Relaxed point defects in Bi2TeSe2 (R-3m)

Each is one defect in a periodic cell, named by the atoms that it adds and removes. Nearby atoms may have rearranged, and its site needn't be the most stable one. Unless it was free, the lattice is the bulk crystal's, which may come from another functional.

One Se vacancy (Bi20Se19Te10), relaxed in r2SCAN+rVV10:
49
Lattice="-10.5889 3.6681 0 -4.2356 -4.8908 -9.9578 -6.3533 -6.1135 9.9578" pbc="T T T"
Bi -12.696 -2.454 -7.853
Bi -8.456 -2.482 -7.842
Se -10.579 -3.684 -6.343
Se -6.304 -3.681 -6.336
Se -14.809 -3.629 -6.332
Se -12.726 -0.007 -6.322
Se -16.937 -4.858 -3.597
Se -8.437 -4.909 -3.594
Se -12.724 -4.84 -3.586
Se -6.337 -1.273 -3.587
Se -10.64 -1.244 -3.597
Bi -19.063 -6.106 -2.145
Bi -14.825 -6.112 -2.139
Bi -10.597 -6.093 -2.123
Bi -6.251 -6.055 -2.123
Bi -4.239 -2.586 -2.117
Bi -8.487 -2.456 -2.125
Bi -12.86 -2.345 -2.136
Bi -10.603 1.213 -2.148
Te -16.923 -7.345 0.006
Te -12.7 -7.347 -0.013
Te -8.427 -7.307 -0.035
Te -14.832 -3.675 0.005
Te -6.353 -3.676 0.006
Te -10.624 -3.638 -0.02
Te -12.703 -0.009 -0.001
Te -8.472 0 -0.007
Te -4.223 -0.025 -0.039
Bi -10.543 -8.563 2.065
Bi -16.934 -4.909 2.134
Bi -12.713 -4.908 2.123
Bi -8.5 -4.886 2.101
Bi -14.829 -1.233 2.135
Bi -10.581 -1.223 2.136
Bi -6.345 -1.222 2.113
Bi -2.089 -1.216 2.12
Se -14.811 -6.102 3.632
Se -10.591 -6.114 3.6
Se -6.356 -6.102 3.617
Se -12.69 -2.448 3.626
Se -8.458 -2.429 3.613
Se -4.218 -2.431 3.605
Se -14.832 -3.68 6.328
Se -10.594 -3.68 6.321
Se -6.358 -3.663 6.332
Se -8.519 -7.377 6.358
Bi -12.709 -4.909 7.824
Bi -8.487 -4.896 7.819
Te -16.929 -2.442 9.947

One Se vacancy (Bi20Se19Te10, charge +2), relaxed in HSE06:
49
Lattice="-10.5889 3.6681 0 -4.2356 -4.8908 -9.9578 -6.3533 -6.1135 9.9578" pbc="T T T"
Bi -12.696 -2.436 -7.903
Bi -8.474 -2.371 -7.798
Se -14.814 -3.65 -6.39
Se -10.557 -3.647 -6.425
Se -12.729 -0.013 -6.396
Se -6.311 -3.661 -6.337
Se -16.992 -4.924 -3.558
Se -12.709 -4.886 -3.581
Se -8.488 -4.944 -3.563
Se -6.321 -1.178 -3.58
Se -10.564 -1.27 -3.531
Bi -10.646 -6.167 -2.18
Bi -19.108 -6.171 -2.142
Bi -14.838 -6.112 -2.086
Bi -8.397 -2.435 -2.12
Bi -10.603 1.222 -2.075
Bi -6.556 -6.246 -2.002
Bi -12.524 -2.55 -1.995
Bi -4.227 -2.22 -1.988
Te -8.458 -7.315 -0.084
Te -10.62 -3.661 -0.093
Te -4.238 -0.017 -0.09
Te -16.917 -7.344 0.009
Te -12.698 -7.348 -0.034
Te -14.84 -3.681 0.02
Te -6.36 -3.679 0.009
Te -12.711 -0.003 0.026
Te -8.467 -0.011 -0.026
Bi -16.926 -4.907 2.078
Bi -12.701 -4.887 2.089
Bi -6.351 -1.253 2.088
Bi -2.078 -1.263 2.101
Bi -14.79 -1.221 2.078
Bi -10.577 -1.188 2.102
Bi -10.645 -8.607 2.176
Bi -8.379 -4.899 2.181
Se -4.208 -2.438 3.546
Se -14.831 -6.103 3.596
Se -10.579 -6.101 3.552
Se -6.36 -6.118 3.591
Se -12.688 -2.45 3.551
Se -8.445 -2.438 3.574
Se -14.881 -3.697 6.337
Se -6.346 -3.702 6.31
Se -8.498 -7.325 6.406
Se -10.607 -3.646 6.361
Bi -12.746 -4.833 7.807
Bi -8.468 -4.831 7.804
Te -6.355 -6.105 9.94

One Se vacancy (Bi20Se19Te10, charge +1, atomic moments summing to 0.6 μB), relaxed in HSE06:
49
Lattice="-10.5889 3.6681 0 -4.2356 -4.8908 -9.9578 -6.3533 -6.1135 9.9578" pbc="T T T"
Bi -12.697 -2.445 -7.886
Bi -8.465 -2.441 -7.837
Se -10.569 -3.666 -6.411
Se -6.295 -3.657 -6.373
Se -14.812 -3.647 -6.391
Se -12.724 -0.01 -6.385
Se -12.713 -4.87 -3.551
Se -8.469 -4.923 -3.556
Se -6.328 -1.218 -3.563
Se -16.967 -4.889 -3.545
Se -10.596 -1.26 -3.531
Bi -19.087 -6.14 -2.126
Bi -14.835 -6.109 -2.086
Bi -10.622 -6.142 -2.139
Bi -8.431 -2.444 -2.111
Bi -10.605 1.223 -2.092
Bi -6.434 -6.149 -2.05
Bi -12.629 -2.484 -2.018
Bi -4.242 -2.384 -2.041
Te -8.424 -7.294 -0.075
Te -10.647 -3.631 -0.082
Te -4.23 -0.038 -0.078
Te -12.697 -7.35 -0.026
Te -16.922 -7.346 0.012
Te -14.843 -3.672 0.021
Te -6.366 -3.676 0.014
Te -12.711 -0.003 0.022
Te -8.474 -0.006 -0.016
Bi -10.586 -8.581 2.112
Bi -16.928 -4.918 2.081
Bi -12.716 -4.902 2.086
Bi -8.42 -4.902 2.143
Bi -14.806 -1.217 2.087
Bi -10.583 -1.205 2.105
Bi -6.347 -1.24 2.087
Bi -2.075 -1.238 2.095
Se -4.209 -2.425 3.547
Se -14.825 -6.109 3.573
Se -10.589 -6.106 3.551
Se -6.37 -6.104 3.575
Se -12.699 -2.451 3.556
Se -8.451 -2.436 3.564
Se -6.348 -3.686 6.348
Se -8.512 -7.351 6.41
Se -14.863 -3.69 6.361
Se -10.604 -3.657 6.375
Bi -12.728 -4.871 7.831
Bi -8.482 -4.864 7.826
Te -6.348 -6.105 9.943

One Se vacancy (Bi20Se19Te10), relaxed in HSE06:
49
Lattice="-10.5889 3.6681 0 -4.2356 -4.8908 -9.9578 -6.3533 -6.1135 9.9578" pbc="T T T"
Bi -12.693 -2.453 -7.881
Bi -8.46 -2.483 -7.878
Se -10.578 -3.692 -6.406
Se -6.314 -3.686 -6.41
Se -14.806 -3.64 -6.397
Se -12.706 0.003 -6.391
Se -16.939 -4.859 -3.535
Se -8.441 -4.906 -3.53
Se -12.726 -4.837 -3.523
Se -6.336 -1.27 -3.523
Se -10.649 -1.246 -3.535
Bi -19.064 -6.109 -2.115
Bi -14.827 -6.111 -2.112
Bi -10.6 -6.089 -2.091
Bi -6.268 -6.063 -2.075
Bi -4.243 -2.564 -2.067
Bi -8.489 -2.455 -2.098
Bi -12.859 -2.347 -2.09
Bi -10.608 1.212 -2.126
Te -16.923 -7.345 0.01
Te -12.702 -7.35 -0.013
Te -8.429 -7.309 -0.03
Te -14.832 -3.668 -0.004
Te -6.349 -3.681 0.001
Te -10.618 -3.637 -0.016
Te -12.705 -0.013 -0.01
Te -8.475 0.001 -0.004
Te -4.221 -0.021 -0.042
Bi -10.536 -8.566 2.033
Bi -16.922 -4.907 2.102
Bi -12.712 -4.911 2.091
Bi -8.501 -4.885 2.067
Bi -14.826 -1.235 2.107
Bi -10.581 -1.231 2.106
Bi -6.343 -1.225 2.083
Bi -2.081 -1.217 2.098
Se -10.59 -6.107 3.537
Se -4.218 -2.434 3.545
Se -14.808 -6.102 3.571
Se -6.35 -6.102 3.555
Se -12.692 -2.453 3.568
Se -8.461 -2.429 3.551
Se -8.522 -7.375 6.416
Se -14.832 -3.68 6.385
Se -10.595 -3.683 6.381
Se -6.352 -3.66 6.395
Bi -8.487 -4.892 7.846
Bi -12.714 -4.906 7.858
Te -16.928 -2.443 9.95

Zr in place of one Bi atom (Bi19Se20Te10Zr, charge +1), relaxed in r2SCAN+rVV10:
50
Lattice="-10.5889 3.6681 0 -4.2356 -4.8908 -9.9578 -6.3533 -6.1135 9.9578" pbc="T T T"
Te -4.238 -4.885 -9.939
Bi -8.467 -2.482 -7.824
Bi -12.677 -2.433 -7.798
Se -10.575 -3.689 -6.325
Se -6.344 -3.685 -6.336
Se -14.82 -3.641 -6.334
Se -12.68 0.022 -6.318
Se -16.955 -4.896 -3.624
Se -12.722 -4.89 -3.599
Se -8.471 -4.905 -3.601
Se -10.578 -1.25 -3.583
Se -14.828 -1.236 -3.625
Se -6.363 -1.235 -3.606
Bi -19.069 -6.096 -2.123
Bi -14.838 -6.109 -2.112
Bi -10.594 -6.123 -2.09
Bi -6.375 -6.128 -2.135
Bi -12.719 -2.451 -2.134
Bi -8.486 -2.456 -2.095
Bi -4.239 -2.432 -2.145
Bi -10.598 1.239 -2.107
Te -16.945 -7.329 0.017
Te -12.713 -7.328 0.021
Te -8.471 -7.344 0.01
Te -10.587 -3.666 0.029
Te -8.48 -0.004 0.045
Te -4.248 -0.007 -0.001
Te -6.271 -3.716 0.067
Te -14.827 -3.579 0.082
Te -12.791 -0.043 0.067
Zr -14.823 -1.224 2.034
Bi -16.918 -4.908 2.115
Bi -12.734 -4.914 2.12
Bi -8.492 -4.863 2.099
Bi -10.598 -1.19 2.11
Bi -6.376 -1.242 2.098
Bi -2.075 -1.224 2.085
Bi -10.576 -8.549 2.157
Se -4.221 -2.658 3.437
Se -6.165 -6.008 3.453
Se -12.896 -2.342 3.465
Se -14.816 -6.127 3.629
Se -10.589 -6.08 3.63
Se -8.494 -2.427 3.609
Se -8.457 -7.341 6.336
Se -10.626 -3.638 6.347
Se -14.867 -3.694 6.35
Se -6.373 -3.668 6.353
Bi -12.719 -4.892 7.841
Bi -8.49 -4.881 7.853

Zr in place of one Bi atom (Bi19Se20Te10Zr, charge +1), relaxed in HSE06:
50
Lattice="-10.5889 3.6681 0 -4.2356 -4.8908 -9.9578 -6.3533 -6.1135 9.9578" pbc="T T T"
Te -4.243 -4.883 -9.945
Bi -8.463 -2.483 -7.852
Bi -12.673 -2.434 -7.83
Se -10.578 -3.689 -6.39
Se -6.342 -3.686 -6.397
Se -14.816 -3.641 -6.393
Se -12.68 0.019 -6.382
Se -16.957 -4.89 -3.562
Se -14.828 -1.237 -3.57
Se -12.728 -4.885 -3.541
Se -8.47 -4.9 -3.534
Se -10.579 -1.254 -3.524
Se -6.361 -1.232 -3.546
Bi -19.07 -6.094 -2.093
Bi -14.841 -6.111 -2.084
Bi -10.599 -6.122 -2.061
Bi -6.379 -6.123 -2.104
Bi -8.491 -2.451 -2.065
Bi -12.726 -2.45 -2.106
Bi -4.247 -2.434 -2.113
Bi -10.6 1.244 -2.079
Te -16.948 -7.327 0.017
Te -12.712 -7.328 0.019
Te -8.472 -7.345 0.007
Te -10.586 -3.669 0.031
Te -8.479 -0.006 0.044
Te -4.249 -0.006 -0.002
Te -6.256 -3.724 0.074
Te -14.827 -3.565 0.087
Te -12.806 -0.049 0.073
Zr -14.819 -1.227 2
Bi -10.574 -8.549 2.129
Bi -16.908 -4.907 2.086
Bi -12.737 -4.909 2.089
Bi -8.482 -4.858 2.068
Bi -6.369 -1.251 2.066
Bi -10.599 -1.189 2.076
Bi -2.071 -1.233 2.055
Se -6.159 -6.007 3.391
Se -4.22 -2.663 3.375
Se -12.897 -2.34 3.405
Se -8.492 -2.426 3.545
Se -14.814 -6.126 3.57
Se -10.586 -6.082 3.561
Se -8.466 -7.344 6.402
Se -14.872 -3.7 6.414
Se -6.377 -3.668 6.418
Se -10.623 -3.637 6.415
Bi -12.719 -4.892 7.875
Bi -8.487 -4.883 7.887

Zr in place of one Bi atom (Bi19Se20Te10Zr, atomic moments summing to 0.7 μB), loosely relaxed in HSE06:
50
Lattice="-10.5889 3.6681 0 -4.2356 -4.8908 -9.9578 -6.3533 -6.1135 9.9578" pbc="T T T"
Te -4.253 -4.871 -9.928
Bi -8.46 -2.478 -7.846
Bi -12.676 -2.433 -7.817
Se -10.591 -3.698 -6.395
Se -6.348 -3.692 -6.403
Se -14.833 -3.645 -6.402
Se -12.661 0.031 -6.383
Se -16.964 -4.903 -3.542
Se -12.734 -4.905 -3.523
Se -8.479 -4.906 -3.522
Se -14.834 -1.22 -3.549
Se -10.558 -1.219 -3.504
Se -6.343 -1.211 -3.532
Bi -19.089 -6.103 -2.078
Bi -14.853 -6.118 -2.07
Bi -10.612 -6.12 -2.063
Bi -6.392 -6.124 -2.105
Bi -12.736 -2.433 -2.129
Bi -8.484 -2.425 -2.075
Bi -4.239 -2.412 -2.108
Bi -10.583 1.272 -2.07
Te -16.957 -7.321 0.031
Te -12.713 -7.335 0.038
Te -8.469 -7.344 0.018
Te -10.583 -3.664 0.021
Te -8.484 0.003 0.039
Te -4.265 -0.003 0.011
Te -6.264 -3.72 0.06
Te -14.807 -3.574 0.067
Te -12.79 -0.046 0.055
Bi -8.512 -4.847 2.046
Zr -14.829 -1.212 1.996
Bi -10.558 -8.545 2.14
Bi -16.896 -4.877 2.09
Bi -12.745 -4.911 2.079
Bi -6.387 -1.258 2.063
Bi -10.618 -1.192 2.058
Bi -2.083 -1.238 2.068
Se -6.163 -5.98 3.398
Se -4.254 -2.667 3.401
Se -12.897 -2.336 3.401
Se -8.518 -2.426 3.536
Se -14.805 -6.121 3.573
Se -10.582 -6.068 3.558
Se -8.454 -7.326 6.408
Se -14.863 -3.684 6.41
Se -6.39 -3.68 6.423
Se -10.626 -3.635 6.412
Bi -12.713 -4.869 7.891
Bi -8.491 -4.878 7.898

Sn in place of one Bi atom (Bi37Se38SnTe19, charge -1), relaxed in r2SCAN+rVV10:
95
Lattice="6.3533 8.5589 9.9578 4.2356 -9.7816 9.9578 10.5889 -1.2227 -9.9578" pbc="T T T"
Te 10.59 -1.223 -9.944
Se 12.707 -4.9 -3.626
Se 6.348 -1.223 -3.624
Se 10.587 -1.226 -3.624
Se 12.706 2.448 -3.621
Bi 10.588 -6.079 -2.087
Bi 8.472 -2.443 -2.115
Bi 12.701 -2.446 -2.117
Bi 6.378 1.205 -2.089
Bi 10.587 1.217 -2.114
Bi 14.792 1.21 -2.089
Te 12.706 -7.338 0.004
Te 6.354 -3.667 0.001
Te 10.59 -3.665 -0.023
Te 14.824 -3.668 0
Te 4.234 0 0.003
Te 8.472 -0.001 -0.021
Te 12.705 -0.005 -0.024
Te 10.591 3.665 0.001
Te 14.827 3.669 0.003
Bi 14.823 -8.554 2.122
Bi 10.591 -8.545 2.121
Bi 8.481 -4.852 2.135
Bi 12.703 -4.849 2.138
Bi 2.128 -1.226 2.122
Bi 6.398 -1.239 2.139
Bi 14.793 -1.239 2.137
Bi 4.252 2.436 2.119
Bi 8.504 2.419 2.135
Bi 12.677 2.413 2.137
Bi 16.933 2.434 2.12
Bi 14.823 6.105 2.122
Sn 10.591 -1.226 2.162
Se 12.704 -9.778 3.624
Se 6.353 -6.11 3.624
Se 10.59 -6.094 3.63
Se 14.825 -6.107 3.623
Se 8.459 -2.456 3.645
Se 12.723 -2.45 3.644
Se 4.241 -2.448 3.624
Se 16.943 -2.448 3.624
Se 2.124 1.225 3.623
Se 6.371 1.215 3.63
Se 10.59 1.235 3.642
Se 14.814 1.212 3.63
Se 8.477 4.891 3.625
Se 12.704 4.888 3.623
Se 16.942 4.885 3.624
Se 4.23 -7.337 6.338
Se 8.457 -7.333 6.339
Se 12.703 -7.335 6.334
Se 6.343 -3.672 6.339
Se 10.587 -3.668 6.334
Se 14.83 -3.675 6.34
Se 19.059 -3.672 6.338
Se 4.238 0.001 6.333
Se 8.472 0 6.333
Se 12.705 -0.002 6.334
Se 16.944 -0.014 6.341
Se 6.364 3.676 6.34
Se 10.591 3.677 6.337
Se 14.823 3.662 6.333
Se 8.472 7.336 6.336
Bi 6.362 -8.56 7.839
Bi 4.23 -4.891 7.837
Bi 8.469 -4.904 7.837
Bi 12.707 -4.895 7.835
Bi 16.941 -4.89 7.84
Bi 6.345 -1.222 7.835
Bi 10.586 -1.222 7.839
Bi 14.834 -1.213 7.839
Bi 19.052 -1.213 7.843
Bi 8.456 2.453 7.836
Bi 12.706 2.452 7.835
Bi 6.345 6.106 7.842
Bi 10.588 6.116 7.837
Te 6.356 -6.115 9.964
Te 10.588 -6.114 9.955
Te 8.471 -2.446 9.959
Te 12.707 -2.447 9.959
Te 16.942 -2.443 9.966
Te 6.355 1.224 9.953
Te 10.59 1.223 9.959
Te 14.825 1.221 9.955
Te 8.47 4.89 9.964
Bi 6.355 -3.668 12.082
Bi 10.599 -3.676 12.078
Bi 14.827 -3.674 12.083
Bi 8.466 -0.004 12.078
Bi 12.713 0.008 12.078
Bi 10.594 3.668 12.084
Se 8.476 -4.893 13.581
Se 10.59 -1.222 13.577
Se 14.826 -1.218 13.581
Se 8.468 2.442 13.582

Sn in place of one Bi atom (Bi37Se38SnTe19, charge +1), relaxed in r2SCAN+rVV10:
95
Lattice="6.3533 8.5589 9.9578 4.2356 -9.7816 9.9578 10.5889 -1.2227 -9.9578" pbc="T T T"
Se 12.71 -4.883 -3.631
Se 6.352 -1.227 -3.629
Se 10.591 -1.219 -3.645
Se 12.702 2.455 -3.634
Bi 10.586 -6.121 -2.144
Bi 8.466 -2.445 -2.144
Bi 12.709 -2.444 -2.144
Bi 6.343 1.23 -2.138
Bi 10.586 1.234 -2.146
Bi 14.828 1.231 -2.141
Te 14.825 -10.997 0.005
Te 12.712 -7.317 -0.002
Te 6.353 -3.663 -0.001
Te 14.82 -3.665 0
Te 10.587 -3.62 0.04
Te 4.244 -0.008 -0.004
Te 8.519 -0.021 0.039
Te 12.661 -0.026 0.044
Te 10.589 3.67 -0.005
Te 14.806 3.669 -0.002
Sn 10.592 -1.21 1.975
Bi 10.592 -8.57 2.128
Bi 14.824 -8.552 2.129
Bi 8.489 -4.897 2.109
Bi 12.691 -4.901 2.106
Bi 2.12 -1.219 2.128
Bi 6.35 -1.199 2.103
Bi 14.828 -1.202 2.112
Bi 8.455 2.44 2.102
Bi 12.728 2.44 2.103
Bi 4.226 2.454 2.127
Bi 16.955 2.453 2.129
Bi 14.828 6.114 2.127
Se 8.654 -2.331 3.482
Se 12.525 -2.339 3.487
Se 10.587 1.028 3.49
Se 12.709 -9.783 3.629
Se 6.369 -6.097 3.627
Se 10.59 -6.124 3.624
Se 14.811 -6.094 3.629
Se 4.256 -2.435 3.625
Se 16.924 -2.439 3.631
Se 2.114 1.229 3.628
Se 6.342 1.234 3.621
Se 14.834 1.234 3.626
Se 8.474 4.873 3.625
Se 12.704 4.873 3.624
Se 16.948 4.895 3.629
Se 4.241 -7.332 6.331
Se 8.485 -7.343 6.336
Se 12.706 -7.336 6.33
Se 6.384 -3.654 6.315
Se 10.587 -3.666 6.337
Se 19.059 -3.655 6.332
Se 14.789 -3.641 6.319
Se 4.234 0 6.332
Se 8.465 0.001 6.339
Se 12.704 0.006 6.338
Se 16.94 0.012 6.332
Se 10.581 3.633 6.323
Se 6.334 3.659 6.337
Se 14.819 3.673 6.332
Se 8.462 7.332 6.333
Bi 6.342 -8.555 7.838
Bi 4.247 -4.881 7.83
Bi 8.473 -4.875 7.838
Bi 12.695 -4.878 7.841
Bi 16.928 -4.873 7.825
Bi 6.358 -1.221 7.843
Bi 10.586 -1.218 7.837
Bi 14.808 -1.216 7.839
Bi 19.061 -1.22 7.838
Bi 8.476 2.436 7.843
Bi 12.698 2.441 7.846
Bi 6.35 6.125 7.84
Bi 10.581 6.105 7.831
Te 6.351 -6.114 9.954
Te 10.595 -6.122 9.962
Te 8.473 -2.446 9.964
Te 12.708 -2.439 9.964
Te 16.944 -2.443 9.955
Te 6.338 1.223 9.968
Te 10.584 1.225 9.967
Te 14.83 1.24 9.967
Te 8.468 4.895 9.957
Bi 6.348 -3.662 12.08
Bi 10.589 -3.664 12.087
Bi 14.826 -3.673 12.08
Bi 8.475 -0.001 12.089
Bi 12.708 0 12.087
Bi 10.597 3.673 12.078
Se 8.466 -4.884 13.584
Se 10.592 -1.221 13.589
Se 14.826 -1.226 13.587
Se 8.478 2.451 13.583

Sn in place of one Bi atom (Bi37Se38SnTe19, atomic moments summing to 0.7 μB), relaxed in r2SCAN+rVV10:
95
Lattice="6.3533 8.5589 9.9578 4.2356 -9.7816 9.9578 10.5889 -1.2227 -9.9578" pbc="T T T"
Te 10.588 -1.224 -9.948
Se 12.708 -4.89 -3.631
Se 6.351 -1.228 -3.63
Se 10.587 -1.223 -3.637
Se 12.701 2.45 -3.632
Bi 10.586 -6.092 -2.111
Bi 8.47 -2.444 -2.129
Bi 12.702 -2.444 -2.131
Bi 6.367 1.212 -2.108
Bi 10.585 1.224 -2.131
Bi 14.801 1.217 -2.111
Te 12.71 -7.326 0.001
Te 6.353 -3.665 -0.001
Te 14.82 -3.668 -0.002
Te 10.587 -3.648 0.001
Te 4.24 -0.007 -0.001
Te 8.491 -0.008 0
Te 12.688 -0.013 0.002
Te 10.589 3.667 -0.005
Te 14.813 3.668 -0.002
Bi 10.59 -8.562 2.125
Bi 14.822 -8.556 2.126
Bi 8.489 -4.877 2.114
Bi 12.691 -4.879 2.115
Bi 2.125 -1.223 2.125
Bi 6.373 -1.215 2.112
Sn 10.594 -1.218 2.113
Bi 14.81 -1.216 2.116
Bi 4.235 2.447 2.125
Bi 8.474 2.426 2.11
Bi 12.706 2.425 2.111
Bi 16.946 2.444 2.125
Bi 14.824 6.106 2.125
Se 12.705 -9.784 3.627
Se 6.364 -6.101 3.625
Se 10.589 -6.112 3.625
Se 14.814 -6.1 3.625
Se 4.252 -2.441 3.623
Se 8.559 -2.391 3.569
Se 12.623 -2.394 3.573
Se 16.928 -2.442 3.628
Se 10.588 1.13 3.573
Se 2.117 1.226 3.627
Se 6.355 1.225 3.623
Se 14.823 1.224 3.625
Se 8.474 4.877 3.625
Se 12.701 4.875 3.622
Se 16.945 4.89 3.627
Se 4.235 -7.335 6.33
Se 8.469 -7.339 6.337
Se 12.703 -7.337 6.33
Se 6.365 -3.662 6.319
Se 10.585 -3.669 6.334
Se 14.804 -3.656 6.322
Se 19.057 -3.664 6.33
Se 4.234 -0.001 6.331
Se 8.466 0 6.335
Se 12.705 0.003 6.334
Se 16.942 0 6.336
Se 10.586 3.65 6.323
Se 6.347 3.667 6.336
Se 14.82 3.668 6.33
Se 8.467 7.333 6.33
Bi 6.352 -8.557 7.834
Bi 4.237 -4.886 7.827
Bi 8.469 -4.892 7.833
Bi 12.7 -4.888 7.834
Bi 16.932 -4.884 7.825
Bi 6.35 -1.222 7.836
Bi 10.585 -1.22 7.838
Bi 14.822 -1.214 7.834
Bi 19.055 -1.217 7.836
Bi 8.463 2.446 7.835
Bi 12.703 2.447 7.837
Bi 6.348 6.113 7.834
Bi 10.586 6.109 7.827
Te 6.351 -6.116 9.959
Te 10.591 -6.118 9.959
Te 8.471 -2.447 9.961
Te 12.707 -2.443 9.961
Te 16.942 -2.445 9.959
Te 6.345 1.222 9.961
Te 10.585 1.224 9.962
Te 14.826 1.23 9.962
Te 8.468 4.893 9.959
Bi 6.348 -3.664 12.082
Bi 10.593 -3.671 12.084
Bi 14.824 -3.677 12.082
Bi 8.468 -0.004 12.085
Bi 12.708 0.003 12.084
Bi 10.597 3.67 12.082
Se 8.468 -4.888 13.584
Se 10.589 -1.222 13.585
Se 14.824 -1.225 13.585
Se 8.473 2.447 13.584

Sn in place of one Bi atom (Bi19Se20SnTe10, charge +1), relaxed in HSE06:
50
Lattice="-10.5889 3.6681 0 -4.2356 -4.8908 -9.9578 -6.3533 -6.1135 9.9578" pbc="T T T"
Te -4.251 -4.888 -9.948
Bi -8.454 -2.456 -7.854
Bi -12.676 -2.435 -7.838
Se -10.567 -3.665 -6.383
Se -6.345 -3.664 -6.386
Se -14.809 -3.639 -6.386
Se -12.678 0.037 -6.386
Se -16.967 -4.89 -3.554
Se -12.731 -4.897 -3.557
Se -8.48 -4.903 -3.571
Se -14.829 -1.227 -3.582
Se -10.578 -1.235 -3.566
Se -6.35 -1.206 -3.562
Bi -19.076 -6.082 -2.07
Bi -14.847 -6.106 -2.093
Bi -10.604 -6.106 -2.075
Bi -6.377 -6.107 -2.117
Bi -12.723 -2.449 -2.117
Bi -8.495 -2.435 -2.115
Bi -4.241 -2.424 -2.136
Bi -10.579 1.259 -2.113
Te -16.945 -7.314 0.014
Te -12.708 -7.318 0.009
Te -8.471 -7.327 0.003
Te -6.287 -3.68 0.034
Te -14.813 -3.599 0.038
Te -10.575 -3.644 0.004
Te -8.479 -0.003 0.017
Te -4.24 0.004 0.002
Te -12.772 -0.029 0.052
Sn -14.817 -1.194 1.922
Bi -10.577 -8.54 2.111
Bi -16.914 -4.89 2.093
Bi -12.719 -4.892 2.083
Bi -8.472 -4.842 2.083
Bi -10.586 -1.186 2.086
Bi -6.362 -1.221 2.076
Bi -2.083 -1.218 2.082
Se -6.153 -5.978 3.401
Se -4.234 -2.638 3.41
Se -12.901 -2.321 3.407
Se -14.806 -6.103 3.567
Se -10.57 -6.074 3.566
Se -8.488 -2.419 3.568
Se -8.442 -7.316 6.375
Se -14.851 -3.676 6.411
Se -6.367 -3.656 6.407
Se -10.626 -3.638 6.394
Bi -12.712 -4.876 7.886
Bi -8.471 -4.866 7.868

Sn in place of one Bi atom (Bi19Se20SnTe10, charge -1), relaxed in HSE06:
50
Lattice="-10.5889 3.6681 0 -4.2356 -4.8908 -9.9578 -6.3533 -6.1135 9.9578" pbc="T T T"
Bi -12.708 -2.449 -7.883
Bi -8.464 -2.437 -7.875
Se -14.824 -3.67 -6.404
Se -10.579 -3.656 -6.413
Se -6.349 -3.656 -6.411
Se -12.708 0.006 -6.412
Se -16.951 -4.894 -3.568
Se -12.71 -4.9 -3.57
Se -8.487 -4.896 -3.562
Se -14.845 -1.229 -3.568
Se -10.618 -1.225 -3.56
Se -6.377 -1.235 -3.566
Bi -19.078 -6.13 -2.106
Bi -14.839 -6.068 -2.065
Bi -10.601 -6.109 -2.102
Bi -6.364 -6.111 -2.093
Bi -8.455 -2.458 -2.059
Bi -12.709 -2.437 -2.097
Bi -4.258 -2.445 -2.092
Bi -10.643 1.192 -2.059
Te -16.944 -7.34 -0.008
Te -12.71 -7.334 -0.01
Te -8.474 -7.335 -0.002
Te -14.833 -3.673 -0.023
Te -10.6 -3.671 -0.011
Te -6.368 -3.669 -0.024
Te -12.703 0.002 -0.03
Te -8.472 0.002 -0.011
Te -4.235 0.002 -0.003
Bi -10.585 -8.56 2.084
Bi -16.931 -4.858 2.097
Bi -12.691 -4.859 2.108
Bi -8.434 -4.916 2.103
Sn -14.81 -1.232 2.15
Bi -10.596 -1.246 2.1
Bi -6.326 -1.244 2.099
Bi -2.139 -1.245 2.096
Se -14.818 -6.089 3.56
Se -10.584 -6.108 3.556
Se -6.387 -6.128 3.587
Se -12.648 -2.456 3.588
Se -8.449 -2.446 3.559
Se -4.223 -2.397 3.574
Se -8.501 -7.352 6.402
Se -14.823 -3.664 6.388
Se -10.594 -3.691 6.403
Se -6.365 -3.679 6.389
Bi -12.731 -4.875 7.851
Bi -8.504 -4.884 7.859
Te -16.935 -2.443 9.951

Br in place of one Te atom (Bi20BrSe20Te9, charge -1), relaxed in r2SCAN+rVV10:
50
Lattice="-10.5889 3.6681 0 -4.2356 -4.8908 -9.9578 -6.3533 -6.1135 9.9578" pbc="T T T"
Br -14.837 -1.226 -9.705
Bi -8.465 -2.443 -7.89
Bi -12.682 -2.452 -7.698
Se -14.823 -3.686 -6.258
Se -10.533 -3.649 -6.336
Se -6.353 -3.642 -6.275
Se -12.666 0.019 -6.26
Se -12.683 -4.87 -3.569
Se -8.459 -4.888 -3.577
Se -14.83 -1.237 -3.576
Se -10.601 -1.165 -3.551
Se -6.366 -1.206 -3.594
Se -16.968 -4.95 -3.533
Bi -10.576 1.379 -2.187
Bi -14.835 -6.122 -2.102
Bi -10.597 -6.081 -2.116
Bi -6.39 -6.137 -2.089
Bi -12.7 -2.395 -2.07
Bi -8.491 -2.381 -2.085
Bi -4.233 -2.441 -2.111
Te -12.648 -7.387 0.008
Te -8.474 -7.393 0.008
Te -16.983 -7.333 0.023
Te -14.803 -3.685 0.021
Te -10.579 -3.676 -0.001
Te -6.35 -3.653 -0.004
Te -8.525 0.05 0.02
Te -4.206 -0.005 -0.001
Te -12.696 0.061 0.011
Bi -16.946 -4.901 2.12
Bi -12.706 -4.938 2.096
Bi -8.454 -4.925 2.087
Bi -14.784 -1.227 2.093
Bi -10.582 -1.231 2.13
Bi -6.348 -1.218 2.093
Bi -10.597 -8.562 2.217
Bi -2.094 -1.222 2.266
Se -14.798 -6.125 3.609
Se -10.57 -6.101 3.625
Se -6.339 -6.104 3.59
Se -12.711 -2.459 3.604
Se -8.484 -2.456 3.589
Se -4.267 -2.439 3.617
Se -8.504 -7.355 6.246
Se -14.819 -3.689 6.252
Se -6.376 -3.668 6.252
Se -10.594 -3.72 6.403
Bi -8.398 -4.932 7.729
Bi -14.975 -1.295 7.752
Bi -12.7 -4.897 7.899
